Relaxed structures: F-43m InP(110) on F-43m LiZnP(110)

1 cell of InP(110) on 1 of LiZnP(110), with [1-10] along [1-10]; the film is strained by −3.3% and −3.3% in the plane and +2.7% along its normal. The learned potential PET-MAD placed the film on the substrate, for up to three pairs of terminations. DFT then relaxed up to 6 Å on each side of the interface, with the rest of the substrate held and the rest of the film rigid, and the same atoms of each slab alone.

The interface (11 In, 11 Li, 22 P and 11 Zn atoms), relaxed in r2SCAN+rVV10:
55
Lattice="4.023 0 0 0 5.6894 0 0 0 57.6" pbc="T T F"
Li 0.002 5.625 6.824
P 2.013 1.413 7.015
Zn 0 2.505 7.457
Zn 2.013 0.046 9.011
P 0.001 4.304 9.01
Li 2.012 2.892 9.113
P 2.012 1.417 11.067
Zn 0 2.832 11.06
Li 0.002 5.682 11.051
Zn 2.011 0 13.056
Li 2.011 2.845 13.056
P 0 4.267 13.056
Li 0 0 15.067
P 2.011 1.422 15.067
Zn 0 2.845 15.067
Zn 2.011 0 17.079
Li 2.011 2.845 17.079
P 0 4.267 17.079
Li 0 0 19.09
P 2.011 1.422 19.09
Zn 0 2.845 19.09
Zn 2.011 0 21.102
Li 2.011 2.845 21.102
P 0 4.267 21.102
P 2.011 1.42 23.099
Zn 4.021 2.839 23.099
Li 0.001 5.688 23.106
Zn 2.009 0.007 25.114
Li 2.011 2.868 25.087
P 4.021 4.259 25.096
Li 4.02 0.022 27.03
P 2.009 1.465 27.084
Zn 4.02 2.833 27.129
P 4.019 4.2 29.083
In 2.009 0.028 29.245
P 2.006 1.438 31.318
In 4.017 2.929 31.275
In 2.007 0.075 33.442
P 4.018 4.276 33.42
P 2.006 1.437 35.564
In 4.016 2.926 35.563
In 2.004 0.081 37.701
P 4.017 4.282 37.702
P 2.006 1.437 39.84
In 4.016 2.926 39.839
In 2.004 0.081 41.977
P 4.017 4.282 41.978
P 2.006 1.437 44.116
In 4.016 2.926 44.115
In 2.008 0.056 46.215
P 4.02 4.25 46.276
P 2.011 1.431 48.348
In 0 2.921 48.472
In 2.004 5.352 50.101
P 4.018 4.074 50.776

The strained slab of F-43m InP(110) alone (11 In and 11 P atoms), relaxed in r2SCAN+rVV10:
22
Lattice="4.023 0 0 0 5.6894 0 0 0 35.84" pbc="T T F"
P 4.015 4.065 6.966
In 2.003 5.347 7.651
In 4.016 2.933 9.268
P 2.004 1.434 9.409
In 2.005 0.055 11.541
P 4.017 4.245 11.476
P 2.006 1.437 13.647
In 4.016 2.926 13.646
In 2.004 0.081 15.784
P 4.017 4.282 15.785
P 2.006 1.437 17.923
In 4.016 2.926 17.922
In 2.004 0.081 20.06
P 4.017 4.282 20.061
P 2.006 1.437 22.199
In 4.016 2.926 22.198
In 2.008 0.056 24.298
P 4.02 4.25 24.36
P 2.011 1.431 26.431
In 0 2.921 26.555
In 2.004 5.352 28.184
P 4.018 4.074 28.859
